Relaxed structures: Imma Zn2SnO4(001) [spinel (100)] on Fm-3m LaP(100)

1 cell of Zn2SnO4(001) on 2 of LaP(100), with [010] along [001]; the film is strained by +1.1% and −3.0% in the plane and +1.2% along its normal. The learned potential PET-MAD placed the film on the substrate, for up to three pairs of terminations. DFT then relaxed up to 6 Å on each side of the interface, with the rest of the substrate held and the rest of the film rigid, and the same atoms of each slab alone.

The interface (16 La, 48 O, 16 P, 12 Sn and 24 Zn atoms), relaxed in r2SCAN+rVV10:
116
Lattice="4.2778 4.2778 0 -4.2778 4.2778 0 0 0 61.44" pbc="T T F"
P -0.001 0.009 6.761
La -2.137 2.151 6.812
La 2.141 2.151 6.812
P -0.001 4.287 6.761
P 2.133 2.144 9.724
P 2.133 6.421 9.724
La 0.003 0.008 9.756
La 0.003 4.286 9.756
P 0 0 12.736
La -2.139 2.139 12.736
La 2.139 2.139 12.736
P 0 4.278 12.736
La 0 0 15.761
P -2.139 2.139 15.761
P 2.139 2.139 15.761
La 0 4.278 15.761
P 0 0 18.786
La -2.139 2.139 18.786
La 2.139 2.139 18.786
P 0 4.278 18.786
La 0 0 21.811
P -2.139 2.139 21.811
P 2.139 2.139 21.811
La 0 4.278 21.811
P 4.242 4.303 24.831
La -2.14 6.405 24.834
La 2.117 6.413 24.792
P -0.004 4.252 24.866
P 1.991 6.449 27.641
P -2.068 6.309 27.746
La -0.019 4.219 27.768
La -0.127 0.14 28.341
Zn -2.159 2.384 29.899
Zn -1.512 6.031 30.026
O -0.144 2.015 30.237
O 2.702 3.766 30.365
O -2.066 4.189 30.664
O 0.434 5.708 30.657
Zn 0.833 3.59 30.865
Zn -0.684 0.716 31.627
O 0.243 3.949 32.744
Sn -1.865 4.004 32.683
O -1.761 6.055 32.715
Sn 0.292 6.057 32.701
O 2.366 6.186 32.709
O 0.352 8.127 32.798
Zn 1.404 2.843 33.999
O -1.895 3.882 34.738
O 0.39 6.115 34.749
Zn 2.453 6.094 34.894
Zn 0.324 8.181 34.94
O 0.232 1.714 35.061
O 2.53 4.014 35.062
Zn -0.765 5.007 35.882
Sn 0.305 1.798 37.097
O 0.365 3.876 37.11
Sn 2.444 3.936 37.096
O 2.503 6.015 37.083
O -1.892 6.136 37.113
O 0.246 8.275 37.083
Zn 1.375 7.146 38.312
O 0.376 1.866 39.143
O 2.375 3.868 39.143
Zn 0.307 3.937 39.29
Zn -1.832 6.075 39.288
O -1.762 4.005 39.435
O 0.237 6.006 39.435
Zn 3.513 5.007 40.266
Sn -1.834 3.936 41.48
O 0.246 3.997 41.467
O -1.774 6.015 41.466
Sn 0.305 6.075 41.481
O 2.385 6.136 41.497
O 0.365 8.154 41.494
Zn 1.375 2.868 42.696
O -1.903 3.868 43.527
O 0.376 6.144 43.527
Zn 2.446 6.075 43.672
Zn 0.307 8.215 43.673
O 0.237 1.728 43.818
O 2.515 4.005 43.818
Zn -0.765 5.007 44.65
Sn 0.305 1.798 45.865
O 0.365 3.876 45.878
Sn 2.444 3.936 45.864
O 2.503 6.015 45.85
O -1.892 6.136 45.881
O 0.246 8.275 45.851
Zn 1.375 7.146 47.08
O 0.376 1.866 47.911
O 2.375 3.868 47.911
Zn 0.307 3.937 48.057
Zn -1.832 6.075 48.056
O -1.762 4.005 48.202
O 0.237 6.006 48.202
Zn 3.513 5.007 49.033
Sn -1.833 3.936 50.249
O 0.238 4.004 50.198
O -1.766 6.008 50.196
Sn 0.306 6.075 50.249
O 2.38 6.141 50.264
O 0.372 8.148 50.262
Zn 1.377 2.868 51.372
O -1.887 3.885 52.309
O 0.357 6.128 52.309
Zn 2.421 6.099 52.448
Zn 0.327 8.195 52.445
O 0.234 1.729 52.451
O 2.516 4.009 52.452
Zn -0.764 5.005 53.521
Sn 0.309 1.801 54.46
Sn 2.44 3.933 54.461
O 2.567 5.954 54.615
O 0.182 8.336 54.617
O 0.412 3.828 54.696
O -1.942 6.184 54.694

The strained slab of Imma Zn2SnO4(001) [spinel (100)] alone (48 O, 12 Sn and 24 Zn atoms), relaxed in r2SCAN+rVV10:
84
Lattice="4.2778 4.2778 0 -4.2778 4.2778 0 0 0 38.4" pbc="T T F"
Zn -2.2 2.298 6.943
O -0.337 1.96 6.951
O 2.333 3.63 7.131
Zn -1.708 6.084 7.241
Zn 0.428 3.703 7.384
O 0.378 5.849 7.421
O -1.908 4.197 7.46
Zn 3.615 4.728 8.093
O 0.22 3.95 9.5
Sn -1.861 3.963 9.517
O -1.743 6.018 9.512
Sn 0.326 6.018 9.513
O 2.367 6.165 9.476
O 0.344 8.105 9.503
Zn 1.378 2.845 10.726
O -1.929 3.864 11.552
O 0.382 6.117 11.552
Zn 2.453 6.068 11.67
Zn 0.288 8.183 11.701
O 0.227 1.71 11.835
O 2.509 3.996 11.835
Zn -0.779 4.998 12.661
Sn 0.291 1.788 13.877
O 0.351 3.867 13.889
Sn 2.43 3.927 13.876
O 2.49 6.006 13.862
O -1.906 6.126 13.892
O 0.232 8.265 13.862
Zn 1.362 7.137 15.091
O 0.362 1.857 15.922
O 2.361 3.859 15.922
Zn 0.293 3.928 16.069
Zn -1.846 6.066 16.067
O -1.776 3.995 16.214
O 0.224 5.997 16.214
Zn 3.499 4.998 17.045
O 0.232 3.988 18.246
O -1.788 6.006 18.245
Sn -1.847 3.927 18.259
Sn 0.291 6.066 18.26
O 2.372 6.126 18.276
O 0.351 8.145 18.273
Zn 1.362 2.859 19.475
O -1.916 3.859 20.306
O 0.362 6.134 20.306
Zn 2.432 6.066 20.451
Zn 0.293 8.206 20.453
O 0.224 1.719 20.598
O 2.502 3.995 20.598
Zn -0.779 4.998 21.429
Sn 0.291 1.788 22.644
Sn 2.43 3.927 22.643
O 2.49 6.006 22.629
O 0.232 8.265 22.63
O 0.351 3.867 22.657
O -1.906 6.126 22.66
Zn 1.362 7.137 23.859
O 0.362 1.857 24.69
O 2.361 3.859 24.69
Zn 0.293 3.928 24.837
Zn -1.846 6.066 24.835
O -1.776 3.995 24.981
O 0.224 5.997 24.981
Zn 3.499 4.998 25.813
Sn -1.847 3.927 27.028
O 0.225 3.995 26.977
O -1.779 5.998 26.975
Sn 0.292 6.066 27.028
O 2.366 6.132 27.043
O 0.358 8.139 27.041
Zn 1.363 2.859 28.151
O -1.901 3.876 29.088
O 0.343 6.119 29.088
O 0.22 1.719 29.23
O 2.503 4 29.231
Zn 2.408 6.09 29.227
Zn 0.313 8.185 29.224
Zn -0.778 4.996 30.3
Sn 0.296 1.791 31.239
Sn 2.426 3.923 31.24
O 2.553 5.945 31.395
O 0.168 8.327 31.396
O 0.399 3.819 31.475
O -1.955 6.174 31.473

The interface (16 La, 48 O, 16 P, 12 Sn and 24 Zn atoms), relaxed in r2SCAN+rVV10:
116
Lattice="4.2778 4.2778 0 -4.2778 4.2778 0 0 0 61.44" pbc="T T F"
P -0.001 0.009 6.768
La -2.137 2.151 6.819
La 2.141 2.151 6.819
P -0.001 4.287 6.768
P 2.133 2.144 9.73
P 2.133 6.421 9.73
La 0.003 0.008 9.763
La 0.003 4.286 9.763
P 0 0 12.743
La -2.139 2.139 12.743
La 2.139 2.139 12.743
P 0 4.278 12.743
La 0 0 15.768
P -2.139 2.139 15.768
P 2.139 2.139 15.768
La 0 4.278 15.768
P 0 0 18.793
La -2.139 2.139 18.793
La 2.139 2.139 18.793
P 0 4.278 18.793
La 0 0 21.817
P -2.139 2.139 21.817
P 2.139 2.139 21.817
La 0 4.278 21.817
La -2.111 6.391 24.809
La 2.107 6.444 24.81
P -0.048 0.056 24.851
P 0.045 4.223 24.853
P -1.928 6.234 27.699
P 1.92 6.601 27.701
La -0.156 0.18 27.929
La 0.147 4.1 27.934
O -1.007 3.519 30.21
O -3.287 5.045 30.208
O -0.864 7.581 30.249
O 0.847 5.261 30.25
Sn -1.33 5.614 30.264
Sn 1.314 7.228 30.266
Zn 2.131 4.282 31.472
O -3.036 3.168 32.288
O -1.26 5.399 32.287
Zn -0.98 3.337 32.391
Zn -3.316 5.23 32.389
O -1.015 1.159 32.552
O 0.997 3.129 32.552
Zn -0.009 6.422 33.401
Sn -1.101 1.103 34.591
O 0.981 1.117 34.572
O -1 3.171 34.572
Sn 1.082 3.186 34.591
O 3.148 3.293 34.607
O 1.111 5.273 34.607
Zn -2.149 4.284 35.796
O 1.13 3.282 36.627
O 3.129 5.284 36.627
Zn 3.199 3.213 36.772
Zn 1.06 5.353 36.774
O -1.009 5.42 36.919
O 0.991 7.422 36.919
Zn -0.011 2.145 37.75
O -1.139 3.274 38.981
O -3.159 5.292 38.978
Sn -1.08 5.352 38.964
O 1 5.413 38.951
O -1.021 7.431 38.95
Sn 1.058 7.491 38.965
Zn 2.129 4.284 40.18
O -3.148 3.282 41.011
O -1.149 5.284 41.011
Zn 1.06 1.075 41.158
Zn -1.079 3.213 41.156
O -1.009 1.143 41.302
O 0.991 3.144 41.303
Zn -0.012 6.423 42.134
O 1 1.135 43.335
O -1.021 3.153 43.334
Sn 1.058 3.213 43.349
Sn 3.198 5.352 43.348
O 3.139 3.274 43.365
O 1.119 5.292 43.362
Zn -2.149 4.284 44.564
O 1.13 3.282 45.395
O 3.129 5.284 45.395
Zn 3.199 3.213 45.54
Zn 1.06 5.353 45.541
O -1.009 5.42 45.686
O 0.991 7.422 45.686
Zn -0.011 2.145 46.518
O -1.139 3.274 47.748
O -3.159 5.292 47.746
Sn -1.08 5.352 47.732
O 1 5.413 47.719
O -1.021 7.431 47.718
Sn 1.058 7.491 47.733
Zn 2.129 4.284 48.948
O -3.148 3.282 49.779
O -1.149 5.284 49.779
Zn 1.06 1.075 49.925
Zn -1.079 3.213 49.924
O -1.003 1.149 50.042
O 0.984 3.139 50.042
Zn -0.01 6.421 50.887
O 0.972 1.162 52.144
O -0.991 3.124 52.144
Sn 1.072 3.225 52.081
O 3.13 3.28 52.092
O 1.128 5.284 52.092
Sn 3.186 5.338 52.081
Zn -2.147 4.285 53.492
O 1.213 3.366 54.203
O 3.045 5.202 54.205
Zn 0.929 5.485 54.276
Zn -0.949 7.359 54.277
O -1.001 5.428 54.447
O 0.982 7.416 54.439
Zn -0.011 2.147 54.697

The strained slab of Imma Zn2SnO4(001) [spinel (100)] alone (48 O, 12 Sn and 24 Zn atoms), relaxed in r2SCAN+rVV10:
84
Lattice="4.2778 4.2778 0 -4.2778 4.2778 0 0 0 38.4" pbc="T T F"
O 0.95 5.464 6.928
O -0.974 7.388 6.927
O -1.206 3.341 6.986
O -3.097 5.233 6.986
Sn -1.078 5.361 7.146
Sn 1.053 7.491 7.146
Zn 2.126 4.287 8.112
Zn 1.035 1.1 9.173
Zn -1.061 3.197 9.173
O -3.154 3.285 9.15
O -1.149 5.29 9.15
O -1.03 1.131 9.311
O 1.004 3.165 9.311
Zn -0.012 6.426 10.25
O 0.991 1.145 11.349
O -1.016 3.152 11.35
Sn 1.057 3.217 11.37
O 3.127 3.287 11.41
O 1.126 5.287 11.41
Sn 3.196 5.357 11.37
Zn -2.151 4.288 12.581
O 1.127 3.286 13.412
O 3.127 5.288 13.412
Zn 3.197 3.217 13.557
Zn 1.058 5.357 13.558
O -1.011 5.424 13.703
O 0.989 7.426 13.703
Zn -0.014 2.149 14.534
Sn -1.082 5.356 15.749
O 0.997 5.417 15.736
O -1.023 7.435 15.735
Sn 1.056 7.495 15.75
O -1.141 3.278 15.765
O -3.161 5.296 15.763
Zn 2.127 4.288 16.964
O -3.15 3.286 17.796
O -1.151 5.288 17.795
Zn 1.058 1.079 17.942
Zn -1.081 3.217 17.941
O -1.011 1.147 18.087
O 0.989 3.148 18.087
Zn -0.014 6.427 18.918
O 0.998 1.139 20.119
O -1.023 3.157 20.119
Sn 1.056 3.217 20.133
O 3.137 3.278 20.149
O 1.117 5.296 20.146
Sn 3.195 5.356 20.132
Zn -2.151 4.288 21.348
O 1.127 3.286 22.179
O 3.127 5.288 22.179
Zn 3.197 3.217 22.324
Zn 1.058 5.357 22.326
O -1.011 5.424 22.471
O 0.989 7.426 22.471
Zn -0.014 2.149 23.302
O -1.141 3.278 24.533
O -3.161 5.296 24.53
Sn -1.082 5.356 24.516
O 0.997 5.417 24.503
O -1.023 7.435 24.502
Sn 1.056 7.495 24.517
Zn 2.127 4.288 25.732
O -3.15 3.286 26.563
O -1.151 5.288 26.563
Zn 1.058 1.079 26.71
Zn -1.081 3.217 26.708
O -1.005 1.153 26.827
O 0.982 3.143 26.826
Zn -0.012 6.425 27.672
O 0.97 1.166 28.928
O -0.993 3.128 28.928
Sn 1.07 3.229 28.865
O 3.128 3.284 28.877
O 1.126 5.288 28.876
Sn 3.184 5.342 28.866
Zn -2.149 4.289 30.276
O 1.211 3.37 30.987
O 3.043 5.206 30.989
Zn 0.927 5.489 31.061
Zn -0.951 7.363 31.061
O -1.003 5.432 31.231
O 0.98 7.42 31.224
Zn -0.014 2.151 31.481
